Relaxed surfaces of Y2Pt (Pnma)

Miller indices refer to the conventional cell with roughly a = 7.2 Å, b = 4.8 Å, c = 8.8 Å. A slab's termination, or an adsorbate's site, needn't be the most stable one. Unless it was free, the lattice is the bulk crystal's, which may come from another functional.

A (001) slab (8 Pt and 16 Y atoms), relaxed in r2SCAN:
24
Lattice="4.8008 0 0 0 7.1507 0 0 0 31.4206" pbc="T T F"
Y 1.2 3.309 7.654
Y 3.601 6.213 8.261
Pt 3.601 1.817 8.55
Pt 1.2 5.241 9.703
Y 1.2 0.932 9.959
Y 3.601 3.62 10.533
Y 3.601 7.148 12.084
Pt 1.2 1.764 12.746
Y 1.2 4.668 12.742
Y 3.601 2.625 14.232
Pt 3.601 5.469 14.319
Y 1.2 0.105 14.988
Y 1.2 3.68 16.433
Pt 3.601 1.893 17.102
Y 3.601 6.201 17.189
Y 1.2 1.093 18.678
Pt 1.2 5.34 18.675
Y 3.601 3.572 19.336
Y 3.601 0.044 20.888
Y 1.2 4.507 21.461
Pt 1.2 1.665 21.718
Pt 3.601 5.392 22.871
Y 3.601 2.638 23.16
Y 1.2 6.885 23.767

A (010) slab (12 Pt and 24 Y atoms), relaxed in r2SCAN:
36
Lattice="7.1507 0 0 0 8.8008 0 0 0 27.3021" pbc="T T F"
Y 2.746 0.812 7.388
Y 6.321 3.588 7.388
Y 3.283 5.848 7.782
Y 6.858 7.353 7.782
Pt 5.394 1.031 8.137
Pt 1.819 3.37 8.137
Pt 5.43 5.359 9.523
Pt 1.855 7.842 9.523
Y 0.306 1.467 9.944
Y 3.881 2.934 9.944
Y 0.991 5.107 10.131
Y 4.566 8.094 10.131
Y 2.592 0.758 12.446
Y 6.167 3.643 12.446
Y 3.493 5.846 12.501
Y 7.068 7.355 12.501
Pt 5.44 0.839 12.578
Pt 1.864 3.562 12.578
Pt 5.286 5.239 14.724
Pt 1.711 7.962 14.724
Y 0.082 1.446 14.801
Y 3.658 2.955 14.801
Y 0.983 5.158 14.856
Y 4.559 8.043 14.856
Y 2.585 0.707 17.171
Y 6.16 3.694 17.171
Y 3.27 5.867 17.358
Y 6.845 7.334 17.358
Pt 5.296 0.958 17.78
Pt 1.72 3.442 17.78
Pt 5.332 5.431 19.165
Pt 1.757 7.77 19.165
Y 0.292 1.448 19.52
Y 3.868 2.953 19.52
Y 0.829 5.213 19.914
Y 4.405 7.989 19.914

A (112) slab (16 Pt and 32 Y atoms), relaxed in r2SCAN:
48
Lattice="8.6128 0 0 -3.2607 11.8744 0 0 0 26.0849" pbc="T T F"
Y -0.736 5.552 7.84
Y 5.357 9.122 8.349
Pt 0.669 0.061 8.426
Y 3.146 2.349 8.363
Pt 5.981 3.346 8.387
Y 1.745 7.845 8.444
Y 3.116 11.826 8.733
Y -0.171 10.674 8.945
Y 4.567 5.622 9.123
Pt 1.704 4.747 9.28
Y -0.166 2.546 9.408
Pt -1.036 7.874 9.53
Pt 3.133 9.266 10.332
Pt 3.412 0.763 10.99
Y 5.416 2.848 10.999
Y -2.628 11.535 11.247
Y -0.935 5.475 11.347
Y 2.438 6.541 11.475
Y 5.481 8.135 11.649
Y 2.049 3.121 11.828
Y 0.262 9.051 11.79
Pt 7.861 1.975 12.202
Y 2.555 11.533 12.17
Pt 4.856 5.352 12.447
Pt 0.496 6.522 13.638
Y 2.798 0.341 13.915
Pt -2.509 9.9 13.883
Y 5.09 2.823 14.295
Y 3.303 8.754 14.257
Y -0.129 3.739 14.436
Y 2.915 5.333 14.609
Y 6.287 6.399 14.738
Y 7.98 0.34 14.838
Y -0.064 9.027 15.086
Pt 1.94 11.112 15.095
Pt 2.219 2.609 15.753
Pt 6.388 4 16.554
Y 5.519 9.328 16.676
Pt 3.648 7.127 16.804
Y 0.785 6.252 16.962
Y 5.523 1.2 17.14
Y 2.236 0.049 17.352
Y 3.607 4.029 17.641
Y -0.005 2.752 17.736
Pt -0.629 8.529 17.698
Y 2.206 9.526 17.722
Pt 4.683 11.813 17.659
Y 6.088 6.323 18.245

A (011) slab (12 Pt and 24 Y atoms), relaxed in r2SCAN:
36
Lattice="7.1507 0 0 0 10.025 0 0 0 27.2345" pbc="T T F"
Y 4.223 4.332 7.926
Y 6.503 9.345 7.926
Y 2.242 1.348 8.612
Y 1.333 6.36 8.612
Pt 5.072 1.443 9.119
Pt 5.654 6.455 9.119
Pt 2.189 3.843 9.945
Pt 1.386 8.856 9.945
Y 6.533 3.798 10.094
Y 4.193 8.81 10.094
Y 7.022 0.682 11.27
Y 3.704 5.695 11.27
Y 3.732 2.007 11.711
Y 6.994 7.02 11.711
Y 1.156 3.919 12.904
Pt 5.459 3.994 12.876
Y 2.419 8.931 12.904
Pt 5.267 9.006 12.876
Y 5.994 1.508 14.33
Y 4.732 6.521 14.33
Pt 1.692 1.433 14.358
Pt 1.884 6.446 14.358
Y 3.419 3.42 15.524
Y 0.157 8.432 15.524
Y 0.128 4.745 15.964
Y 3.447 9.757 15.964
Y 0.618 1.629 17.14
Y 2.957 6.642 17.14
Pt 4.961 1.584 17.289
Pt 5.765 6.596 17.289
Pt 2.079 3.984 18.116
Pt 1.496 8.997 18.116
Y 4.908 4.079 18.622
Y 5.818 9.092 18.622
Y 2.928 1.095 19.308
Y 0.647 6.107 19.308
